Relaxed point defects in MgCd7Te8 (F-43m)

Each is one defect in a periodic cell, named by the atoms that it adds and removes. Nearby atoms may have rearranged, and its site needn't be the most stable one. Unless it was free, the lattice is the bulk crystal's, which may come from another functional.

Cr in place of one Cd atom (Cd27CrMg4Te32, charge -2), relaxed in r2SCAN+rVV10:
64
Lattice="0 13.0135 0 -13.0135 0 0 0 0 13.0135" pbc="T T T"
Cd -9.748 3.268 0.007
Te -11.398 1.617 1.603
Te -4.899 1.657 1.642
Te -8.098 4.917 1.599
Te -1.622 4.88 1.622
Te -11.358 8.116 1.642
Te -4.891 8.123 1.609
Te -8.134 11.392 1.623
Te -1.604 11.411 1.604
Cd -9.757 0.007 3.261
Cd -3.257 0.012 3.258
Cd -13.006 3.258 3.262
Cd -6.444 3.362 3.324
Cd -3.289 6.47 3.289
Cd -9.652 6.572 3.324
Cd -6.542 9.727 3.288
Cd -13.003 9.757 3.257
Te -8.093 1.636 4.878
Te -1.642 1.658 4.9
Te -11.377 4.922 4.877
Te -1.609 8.123 4.891
Te -11.358 11.373 4.899
Te -4.89 11.406 4.891
Te -5.041 5.116 5.039
Te -7.9 7.978 5.039
Cd -3.325 3.363 6.443
Cd -9.653 9.692 6.443
Cd -13.003 0.012 6.51
Mg -6.493 0.016 6.492
Cd -9.731 3.284 6.499
Mg -12.998 6.522 6.493
Cd -3.291 9.723 6.544
Cr -6.588 6.43 6.578
Te -5.045 7.973 7.893
Te -4.878 1.637 8.093
Te -11.363 1.653 8.127
Te -1.6 4.918 8.097
Te -8.065 4.952 8.065
Te -11.377 8.138 8.092
Te -8.098 11.415 8.097
Te -1.623 11.391 8.133
Cd -3.328 6.574 9.648
Cd -6.5 3.284 9.731
Cd -0.009 3.267 9.746
Cd -9.733 6.515 9.733
Cd -6.443 9.689 9.651
Cd -9.748 13.009 9.745
Cd -3.262 0.007 9.756
Cd -13.007 9.753 9.756
Te -1.604 1.616 11.397
Te -8.129 1.653 11.362
Te -11.364 4.885 11.362
Te -4.877 4.923 11.377
Te -8.094 8.138 11.378
Te -1.643 8.115 11.356
Te -11.398 11.412 11.396
Te -4.9 11.372 11.356
Mg -13.01 0.004 13.009
Cd -6.511 0.013 13.002
Cd -3.262 3.258 13.006
Cd -13.004 6.505 13.002
Mg -6.493 6.522 12.998
Cd -9.758 9.753 13.006
Cd -3.257 9.757 13.003

Cr in place of one Cd atom (Cd27CrMg4Te32, charge +1, atomic moments summing to 2.6 μB), loosely relaxed in r2SCAN+rVV10:
64
Lattice="0 13.0135 0 -13.0135 0 0 0 0 13.0135" pbc="T T T"
Cd -9.769 3.244 0.018
Cd -0.007 6.509 0.002
Cd -3.245 9.767 0.001
Cd -6.504 13.007 0.003
Te -11.407 1.605 1.616
Te -4.889 1.653 1.646
Te -8.101 4.913 1.589
Te -1.635 4.881 1.631
Te -11.361 8.124 1.646
Te -4.889 8.123 1.592
Te -8.13 11.377 1.631
Te -1.597 11.416 1.592
Cd -3.251 6.534 3.244
Cd -6.477 9.76 3.245
Cd -0.007 9.768 3.24
Cd -3.246 13.006 3.24
Cd -9.763 0.002 3.254
Cd -13.01 3.249 3.254
Cd -6.546 3.275 3.271
Cd -9.737 6.469 3.27
Te -8.117 1.616 4.902
Te -1.65 1.651 4.884
Te -11.397 4.896 4.901
Te -4.954 5.012 4.945
Te -8 8.058 4.946
Te -1.598 8.123 4.883
Te -11.361 11.363 4.885
Te -4.89 11.415 4.883
Mg -6.491 0.009 6.488
Cd -9.768 3.245 6.507
Cd -3.278 3.276 6.538
Mg -13.004 6.522 6.488
Cr -6.526 6.485 6.524
Cd -9.736 9.735 6.539
Cd -3.253 9.759 6.47
Cd -0.007 13.007 6.501
Te -4.954 8.061 7.999
Te -11.388 1.625 8.135
Te -4.905 1.617 8.114
Te -8.077 4.937 8.076
Te -1.593 4.911 8.094
Te -11.397 8.108 8.114
Te -8.102 11.421 8.095
Te -1.638 11.374 8.124
Cd -3.276 6.468 9.732
Cd -6.545 9.739 9.734
Cd -3.257 0.002 9.758
Cd -6.513 3.241 9.767
Cd -0.02 3.245 9.764
Cd -9.771 6.501 9.767
Cd -13.011 9.755 9.758
Cd -9.769 12.993 9.764
Te -8.14 1.623 11.387
Te -1.621 1.607 11.401
Te -11.39 4.873 11.387
Te -4.905 4.895 11.392
Te -8.118 8.108 11.392
Te -1.649 8.124 11.356
Te -11.406 11.392 11.401
Te -4.888 11.366 11.357
Mg -13.005 0.007 12.999
Cd -3.258 3.249 13.006
Mg -6.492 6.52 12.999
Cd -9.763 9.755 13.006

Cr in place of one Cd atom (Cd27CrMg4Te32, atomic moments summing to 3.3 μB), relaxed in r2SCAN+rVV10:
64
Lattice="0 13.0135 0 -13.0135 0 0 0 0 13.0135" pbc="T T T"
Cd -6.5 0.01 0.007
Cd -9.788 3.239 0.029
Cd -3.205 3.247 0.031
Mg -6.499 6.503 0.003
Cd -3.264 9.753 0.02
Te -4.86 1.63 1.641
Te -11.51 1.653 1.607
Te -8.125 4.905 1.603
Te -11.374 8.147 1.624
Te -4.879 8.092 1.628
Te -8.145 11.417 1.633
Te -1.608 11.408 1.597
Te -1.496 4.838 1.667
Cd -9.82 0.04 3.235
Cd -6.52 3.258 3.249
Cd -0.011 9.764 3.249
Cd -3.22 -0.001 3.28
Cr -13.003 3.248 3.254
Cd -9.789 6.478 3.269
Cd -3.205 6.476 3.258
Cd -6.506 9.759 3.25
Te -1.558 1.666 4.842
Te -8.148 1.627 4.88
Te -11.513 4.898 4.852
Te -4.86 4.866 4.877
Te -8.136 8.125 4.872
Te -1.61 8.132 4.903
Te -11.386 11.387 4.882
Te -4.902 11.417 4.89
Mg -6.518 0.021 6.486
Cd -3.22 3.227 6.508
Cd -9.821 3.271 6.466
Cd -6.5 6.499 6.498
Mg -0.004 6.534 6.523
Cd -9.75 9.762 6.515
Cd -3.272 9.765 6.501
Cd -0.013 13.008 6.513
Te -11.386 1.625 8.133
Te -4.902 1.617 8.104
Te -8.145 4.873 8.103
Te -1.607 4.91 8.113
Te -11.392 8.129 8.119
Te -4.884 8.132 8.135
Te -8.102 11.418 8.103
Te -1.632 11.385 8.136
Cd -3.271 0.006 9.755
Cd -6.505 3.256 9.762
Cd -0.011 3.257 9.756
Cd -9.748 6.514 9.753
Cd -3.263 6.488 9.767
Cd -13.01 9.757 9.764
Cd -6.522 9.762 9.758
Cd -9.75 13.005 9.758
Te -8.137 1.635 11.395
Te -1.61 1.604 11.389
Te -11.372 4.881 11.37
Te -4.878 4.879 11.428
Te -8.105 8.115 11.405
Te -1.632 8.135 11.386
Te -11.391 11.4 11.393
Te -4.884 11.385 11.388
Cd -12.991 6.521 12.997
Cd -9.748 9.765 13.007
Mg -0.004 12.997 12.986

Cr in place of one Cd atom (Cd55CrMg8Te64, charge -1, atomic moments summing to 3.8 μB), relaxed in r2SCAN+rVV10:
128
Lattice="-13.0135 0 13.0135 0 13.0135 13.0135 -13.0135 13.0135 0" pbc="T T T"
Te -4.877 4.872 4.877
Te -8.137 8.136 4.878
Te -11.389 11.387 4.873
Te -14.642 14.63 4.875
Cd -6.505 6.509 6.505
Cd -9.764 9.771 6.516
Cd -13.013 13.015 6.512
Cd -16.261 16.261 6.517
Te -8.133 4.875 8.133
Te -11.407 8.114 8.111
Te -4.877 8.136 8.138
Te -14.639 11.385 8.13
Te -8.112 11.414 8.112
Te -17.914 14.614 8.111
Te -11.388 14.64 8.131
Te -14.617 17.914 8.111
Cd -9.765 6.515 9.765
Cd -13.012 9.763 9.763
Cd -6.517 9.771 9.764
Cd -16.266 13.014 9.763
Cd -9.76 13.016 9.761
Cd -19.514 16.26 9.764
Cd -13.018 16.267 9.761
Cd -16.26 19.513 9.764
Te -11.387 4.868 11.388
Te -14.64 8.127 11.387
Te -8.11 8.113 11.408
Te -17.897 11.383 11.387
Te -11.399 11.405 11.402
Te -4.873 11.387 11.39
Te -21.154 14.631 11.385
Te -14.62 14.62 11.406
Te -8.13 14.64 11.389
Te -17.911 17.911 11.405
Te -11.387 17.894 11.388
Te -14.642 21.153 11.391
Cd -13.013 6.51 13.014
Cd -16.265 9.763 13.017
Cd -9.761 9.762 13.014
Cd -19.515 13.014 13.013
Mg -13.011 13.011 13.012
Cd -6.512 13.015 13.013
Cd -22.765 16.271 13.033
Cd -16.265 16.266 13.013
Cd -9.76 16.267 13.017
Mg -19.517 19.519 13.028
Cd -13.012 19.52 13.012
Cd -16.278 22.768 13.038
Mg -13.012 26.023 13.013
Te -14.638 4.87 14.639
Te -17.915 8.113 14.618
Te -11.386 8.127 14.642
Te -21.154 11.39 14.639
Te -14.623 11.407 14.623
Te -8.128 11.385 14.641
Te -24.421 14.619 14.622
Te -17.897 14.639 14.639
Te -11.403 14.621 14.621
Te -4.874 14.631 14.643
Te -21.128 17.909 14.628
Te -14.638 17.898 14.638
Te -8.11 17.914 14.617
Te -17.913 21.128 14.632
Te -11.39 21.154 14.642
Te -14.621 24.418 14.623
Cd -16.262 6.515 16.262
Cd -19.514 9.768 16.262
Cd -13.018 9.763 16.264
Cd -22.764 13.038 16.28
Cd -16.265 13.016 16.264
Cd -9.762 13.014 16.265
Cd -26.012 16.271 16.277
Cd -19.49 16.303 16.297
Cd -13.013 16.265 16.265
Cd -6.517 16.261 16.261
Cd -22.746 19.544 16.293
Cd -16.297 19.492 16.297
Cd -9.764 19.513 16.26
Cd -19.559 22.737 16.302
Cd -13.038 22.768 16.278
Cd -16.279 26 16.279
Te -14.617 8.112 17.916
Te -17.91 11.41 17.91
Te -11.387 11.383 17.897
Te -21.127 14.637 17.914
Te -14.639 14.638 17.898
Te -8.11 14.613 17.915
Te -24.409 17.904 17.908
Te -17.941 17.945 17.94
Te -11.404 17.911 17.911
Te -21.103 21.091 17.943
Te -14.63 21.127 17.914
Te -17.911 24.398 17.912
Cd -16.263 9.768 19.513
Mg -19.517 13.035 19.518
Cd -13.013 13.014 19.515
Cd -16.298 16.303 19.489
Cd -9.765 16.259 19.513
Mg -26.006 19.518 19.517
Cr -19.519 19.529 19.519
Mg -13.027 19.519 19.518
Cd -22.744 22.74 19.488
Mg -19.518 26.002 19.519
Cd -22.741 16.304 19.559
Cd -16.3 22.739 19.559
Te -17.913 14.637 21.127
Te -14.627 17.909 21.128
Te -21.099 17.951 21.098
Te -24.412 21.13 21.129
Te -17.94 21.093 21.102
Te -21.127 24.399 21.126
Te -14.639 11.391 21.154
Te -11.384 14.631 21.155
Cd -19.559 16.304 22.74
Cd -22.745 19.492 22.744
Cd -16.292 19.545 22.746
Cd -19.489 22.74 22.742
Cd -16.28 13.037 22.765
Cd -13.033 16.271 22.765
Cd -26.012 22.767 22.765
Cd -22.762 25.998 22.762
Te -14.62 14.617 24.422
Te -17.907 17.904 24.409
Te -21.129 21.129 24.412
Te -24.417 24.415 24.417
Cd -16.277 16.271 26.012
Mg -19.516 19.518 26.006
Cd -22.766 22.766 26.01

Cr in place of one Cd atom (Cd27CrMg4Te32, charge +2, atomic moments summing to 2 μB), relaxed in HSE06:
64
Lattice="0 13.0135 0 -13.0135 0 0 0 0 13.0135" pbc="T T T"
Cd -9.765 3.248 0.002
Cd -0.002 6.5 -0.001
Cd -3.251 9.762 0.022
Te -11.399 1.611 1.604
Te -4.877 1.639 1.637
Te -8.097 4.916 1.584
Te -1.648 4.89 1.643
Te -11.374 8.136 1.638
Te -4.903 8.109 1.614
Te -8.122 11.364 1.644
Te -1.596 11.416 1.596
Cd -6.567 3.235 3.225
Cd 0 3.243 3.24
Cd -9.778 6.446 3.225
Cd -0.022 9.761 3.249
Cd -9.767 13.012 3.242
Cd -3.252 12.99 3.248
Cd -3.265 6.536 3.262
Cd -6.477 9.746 3.262
Te -8.11 1.604 4.892
Te -1.643 1.64 4.875
Te -11.411 4.903 4.891
Te -1.617 8.109 4.9
Te -11.372 11.369 4.875
Te -4.905 11.396 4.899
Te -4.991 4.938 4.981
Te -8.075 8.021 4.981
Cd -9.767 3.247 6.448
Mg -6.492 0.008 6.486
Mg -13.004 6.521 6.487
Cr -6.5 6.513 6.494
Cd -3.265 9.749 6.472
Cd -0.002 13.011 6.508
Cd -3.235 3.237 6.562
Cd -9.776 9.777 6.563
Te -8.015 4.999 8.002
Te -11.365 1.649 8.118
Te -4.899 1.603 8.107
Te -1.591 4.918 8.093
Te -4.988 8.027 8.069
Te -11.409 8.113 8.108
Te -8.096 11.422 8.092
Te -1.646 11.365 8.12
Cd -3.246 0 9.764
Cd -6.461 3.248 9.758
Cd -0.004 3.251 9.758
Cd -3.234 6.447 9.773
Cd -9.764 6.553 9.762
Cd -6.566 9.779 9.774
Cd 0.001 9.765 9.764
Cd -9.764 13.009 9.757
Te -8.125 1.647 11.362
Te -1.606 1.614 11.394
Te -11.366 4.888 11.363
Te -4.901 4.902 11.403
Te -8.111 8.114 11.406
Te -1.643 8.135 11.372
Te -11.4 11.407 11.394
Te -4.877 11.37 11.372
Mg -13.004 0.009 12.999
Cd -3.246 3.246 13.006
Mg -6.491 6.522 13.001
Cd -9.768 9.769 13.008
Cd -6.513 13.011 13.012

Cr in place of one Cd atom (Cd27CrMg4Te32, charge +1, atomic moments summing to 2.7 μB), relaxed in HSE06:
64
Lattice="0 13.0135 0 -13.0135 0 0 0 0 13.0135" pbc="T T T"
Cd -9.769 3.244 0.017
Cd -0.006 6.508 0.001
Cd -6.506 13.007 0.003
Te -11.408 1.604 1.618
Te -4.891 1.653 1.646
Te -8.099 4.914 1.59
Te -1.635 4.881 1.631
Te -11.361 8.122 1.646
Te -4.891 8.121 1.59
Te -8.131 11.375 1.633
Te -1.598 11.415 1.593
Cd -3.244 6.541 3.238
Cd -6.47 9.767 3.239
Cd -0.003 9.767 3.241
Cd -3.246 13.01 3.241
Cd -9.761 0.002 3.258
Cd -13.01 3.251 3.258
Cd -6.55 3.271 3.268
Cd -9.742 6.463 3.268
Te -8.116 1.617 4.907
Te -1.651 1.652 4.888
Te -11.396 4.897 4.907
Te -4.947 5.012 4.941
Te -8.002 8.066 4.942
Te -1.596 8.12 4.886
Te -11.361 11.363 4.887
Te -4.893 11.417 4.886
Mg -6.494 0.01 6.49
Cd -9.77 3.244 6.511
Cd -3.274 3.273 6.544
Mg -13.003 6.519 6.49
Cr -6.514 6.498 6.513
Cd -9.741 9.739 6.544
Cd -3.248 9.765 6.463
Cd -0.007 13.007 6.502
Te -4.947 8.066 8.002
Te -11.389 1.625 8.136
Te -4.911 1.617 8.111
Te -8.076 4.937 8.076
Te -1.595 4.915 8.094
Te -11.396 8.102 8.111
Te -8.099 11.418 8.094
Te -1.64 11.373 8.123
Cd -3.272 6.462 9.738
Cd -6.55 9.742 9.738
Cd -3.261 0.002 9.754
Cd -6.515 3.241 9.767
Cd -0.021 3.245 9.764
Cd -9.771 6.498 9.767
Cd -13.011 9.752 9.755
Cd -9.768 12.992 9.764
Te -8.14 1.624 11.386
Te -1.622 1.604 11.402
Te -11.389 4.873 11.385
Te -4.911 4.896 11.392
Te -8.116 8.102 11.392
Te -1.65 8.122 11.356
Te -11.409 11.391 11.403
Te -4.892 11.364 11.356
Mg -13.006 0.007 13
Cd -3.261 3.251 13.005
Mg -6.494 6.518 12.997
Cd -9.761 9.751 13.005
Cd -3.246 9.767 13.01

Cr in place of one Cd atom (Cd27CrMg4Te32, atomic moments summing to 3.3 μB), relaxed in HSE06:
64
Lattice="0 13.0135 0 -13.0135 0 0 0 0 13.0135" pbc="T T T"
Cd -9.763 3.238 0.004
Cd -3.264 3.242 0.001
Cd -0.005 6.505 0.004
Cd -3.251 9.776 0.002
Cd -6.504 13.012 0
Te -11.408 1.605 1.611
Te -4.894 1.643 1.65
Te -8.112 4.904 1.578
Te -1.628 4.877 1.625
Te -11.389 8.142 1.621
Te -4.895 8.128 1.591
Te -8.131 11.384 1.629
Te -1.604 11.424 1.6
Cd -9.787 6.473 3.226
Cd -3.244 6.534 3.237
Cd -0.007 9.774 3.249
Cd -9.759 0.007 3.259
Cd -0.007 3.239 3.258
Cd -6.527 3.295 3.275
Cd -6.516 9.736 3.262
Cd -3.263 13 3.258
Te -8.114 1.622 4.902
Te -1.655 1.642 4.891
Te -11.415 4.889 4.893
Te -4.919 4.992 4.906
Te -8.104 8.033 4.861
Te -1.597 8.126 4.89
Te -11.364 11.372 4.887
Te -4.9 11.389 4.899
Mg -6.495 0.008 6.492
Cd -9.757 3.271 6.519
Cd -3.285 3.298 6.516
Mg -13.005 6.515 6.493
Cr -6.502 6.515 6.498
Cd -9.725 9.713 6.498
Cd -3.263 9.737 6.514
Cd -0.004 13.011 6.499
Te -11.382 1.622 8.129
Te -4.906 1.625 8.109
Te -8.111 4.936 8.103
Te -1.59 4.906 8.105
Te -4.868 8.042 8.103
Te -11.4 8.114 8.11
Te -8.093 11.394 8.089
Te -1.631 11.386 8.129
Cd -6.525 3.274 9.75
Cd -6.502 9.718 9.726
Cd -9.751 12.986 9.746
Cd -3.264 0.009 9.753
Cd -0.014 3.242 9.758
Cd -9.773 6.499 9.768
Cd -3.232 6.48 9.783
Cd -13.006 9.76 9.755
Te -8.132 1.622 11.372
Te -1.616 1.605 11.404
Te -11.394 4.872 11.39
Te -4.899 4.891 11.407
Te -8.114 8.113 11.396
Te -1.621 8.142 11.388
Te -11.402 11.406 11.398
Te -4.889 11.376 11.361
Mg -13.007 0.005 13.003
Mg -6.497 6.516 12.999
Cd -9.758 9.759 13.003

Cr in place of one Cd atom (Cd27CrMg4Te32, charge -1, atomic moments summing to 3.9 μB), loosely relaxed in HSE06:
64
Lattice="0 13.0135 0 -13.0135 0 0 0 0 13.0135" pbc="T T T"
Cd -9.753 3.254 0.004
Cd -3.263 9.755 0.013
Te -11.402 1.608 1.602
Te -4.881 1.622 1.623
Te -8.107 4.904 1.595
Te -1.622 4.878 1.62
Te -11.389 8.135 1.622
Te -4.901 8.115 1.613
Te -8.135 11.391 1.622
Te -1.6 11.415 1.596
Cd -9.756 0.009 3.261
Cd -13.009 3.25 3.258
Cd -6.484 3.282 3.273
Cd -9.737 6.524 3.269
Cd -3.283 6.471 3.277
Cd -6.548 9.726 3.282
Cd -0.017 9.755 3.258
Cd -3.265 12.992 3.26
Te -8.114 1.621 4.893
Te -1.627 1.621 4.877
Te -11.398 4.895 4.891
Te -4.919 4.911 4.913
Te -8.108 8.091 4.913
Te -1.619 8.116 4.895
Te -11.387 11.389 4.877
Te -4.902 11.388 4.898
Mg -6.5 0.008 6.493
Cd -9.734 3.28 6.539
Cd -3.279 3.281 6.479
Mg -13.005 6.513 6.493
Cr -6.514 6.502 6.513
Cd -9.735 9.732 6.477
Cd -3.284 9.728 6.545
Cd 0 13.012 6.509
Te -11.383 1.625 8.129
Te -4.899 1.62 8.108
Te -8.1 4.919 8.094
Te -1.601 4.904 8.101
Te -11.398 8.117 8.11
Te -4.916 8.093 8.105
Te -8.103 11.402 8.096
Te -1.625 11.391 8.132
Cd -6.542 3.282 9.728
Cd -0.009 3.257 9.749
Cd -9.738 6.475 9.733
Cd -3.272 6.525 9.733
Cd -6.482 9.734 9.73
Cd -9.748 12.993 9.742
Cd -3.267 0.008 9.751
Cd -13.008 9.751 9.753
Te -8.133 1.626 11.373
Te -1.607 1.609 11.396
Te -11.386 4.88 11.383
Te -4.895 4.896 11.392
Te -8.117 8.119 11.391
Te -1.624 8.135 11.387
Te -11.403 11.407 11.395
Te -4.881 11.389 11.385
Mg -13.007 0.005 13
Cd -6.514 0.001 13.009
Cd -3.262 3.251 13.004
Mg -6.501 6.514 12.998
Cd 0 6.503 13.011
Cd -9.758 9.754 13.003

Cr in place of one Cd atom (Cd27CrMg4Te32, charge +4, atomic moments summing to 3.4 μB), loosely relaxed in HSE06:
64
Lattice="0 13.0135 0 -13.0135 0 0 0 0 13.0135" pbc="T T T"
Cd -9.766 3.248 0.021
Cd -0.015 6.507 0.01
Cd -3.257 9.756 0.031
Cd -6.506 12.998 0.01
Te -11.4 1.613 1.599
Te -4.876 1.646 1.638
Te -8.1 4.914 1.582
Te -1.648 4.891 1.643
Te -11.367 8.138 1.637
Te -4.902 8.111 1.609
Te -8.123 11.364 1.643
Te -1.6 11.414 1.597
Cd -9.768 0.008 3.242
Cd -13.006 3.246 3.242
Cd -6.571 3.237 3.233
Cd -9.777 6.442 3.233
Cd -3.269 6.538 3.263
Cd -6.475 9.745 3.263
Cd -0.033 9.755 3.253
Cd -3.259 12.98 3.254
Te -8.113 1.603 4.888
Te -1.644 1.647 4.87
Te -11.411 4.901 4.888
Te -1.612 8.11 4.896
Te -11.366 11.37 4.87
Te -4.903 11.399 4.898
Te -4.98 4.935 4.972
Te -8.077 8.033 4.972
Cd -9.764 3.25 6.447
Mg -6.498 0.011 6.494
Mg -13.002 6.515 6.494
Cr -6.486 6.527 6.482
Cd -3.265 9.746 6.47
Cd -0.014 12.999 6.499
Cd -3.239 3.238 6.566
Cd -9.775 9.774 6.566
Te -8.013 4.999 8.006
Te -11.363 1.65 8.121
Te -4.893 1.604 8.108
Te -1.589 4.915 8.096
Te -4.975 8.037 8.074
Te -11.409 8.12 8.108
Te -8.098 11.424 8.096
Te -1.646 11.367 8.118
Cd -3.248 0.008 9.762
Cd -0.026 3.249 9.76
Cd -6.454 3.251 9.757
Cd -3.238 6.444 9.774
Cd -9.763 6.558 9.756
Cd -13.005 9.765 9.762
Cd -6.569 9.774 9.773
Cd -9.764 12.987 9.76
Te -8.124 1.649 11.359
Te -1.603 1.613 11.394
Te -11.364 4.889 11.36
Te -4.894 4.901 11.405
Te -8.112 8.117 11.403
Te -1.641 8.139 11.365
Te -11.4 11.41 11.395
Te -4.874 11.37 11.365
Mg -13.006 0.007 13.001
Cd -3.248 3.245 12.999
Mg -6.499 6.515 12.997
Cd -9.767 9.763 12.998

Cr in place of one Cd atom (Cd27CrMg4Te32, charge -2, atomic moments summing to 3.3 μB), relaxed in HSE06:
64
Lattice="0 13.0135 0 -13.0135 0 0 0 0 13.0135" pbc="T T T"
Cd -9.751 3.26 0.005
Cd -3.265 9.752 0.006
Te -11.406 1.608 1.6
Te -4.882 1.625 1.622
Te -8.11 4.904 1.606
Te -1.626 4.879 1.621
Te -11.387 8.133 1.62
Te -4.903 8.111 1.613
Te -8.135 11.387 1.622
Te -1.609 11.409 1.598
Cd -9.755 0.009 3.257
Cd -13.01 3.254 3.257
Cd -6.477 3.285 3.274
Cd -9.736 6.533 3.272
Cd -3.281 6.474 3.279
Cd -6.546 9.728 3.281
Cd -0.008 9.759 3.25
Cd -3.263 13.001 3.257
Te -8.11 1.618 4.894
Te -1.626 1.623 4.878
Te -11.4 4.9 4.894
Te -4.916 4.916 4.918
Te -8.102 8.091 4.917
Te -1.61 8.115 4.892
Te -11.388 11.39 4.877
Te -4.902 11.394 4.898
Mg -6.505 0.001 6.5
Cd 0 -0.001 6.51
Cd -9.736 3.277 6.535
Cd -3.276 3.278 6.479
Cr -6.51 6.505 6.511
Mg 0.001 6.507 6.5
Cd -9.736 9.736 6.475
Cd -3.278 9.731 6.534
Te -11.384 1.626 8.13
Te -4.9 1.615 8.108
Te -8.096 4.919 8.089
Te -1.606 4.9 8.108
Te -11.4 8.114 8.108
Te -4.912 8.095 8.094
Te -8.11 11.401 8.103
Te -1.627 11.387 8.131
Cd -6.542 3.28 9.728
Cd -9.735 6.474 9.728
Cd -3.275 6.529 9.73
Cd -6.477 9.734 9.723
Cd -9.751 13.001 9.748
Cd -3.265 0.005 9.753
Cd -0.006 3.257 9.752
Cd -13.01 9.749 9.752
Te -8.133 1.629 11.378
Te -1.608 1.606 11.4
Te -11.382 4.88 11.38
Te -4.9 4.9 11.393
Te -8.11 8.114 11.389
Te -1.626 8.132 11.386
Te -11.407 11.406 11.399
Te -4.883 11.388 11.384
Cd -6.514 0.001 13.009
Mg 0 -0.001 13.007
Cd -3.263 3.255 13.003
Mg -6.506 6.508 13.005
Cd 0.001 6.499 13.008
Cd -9.754 9.751 12.999
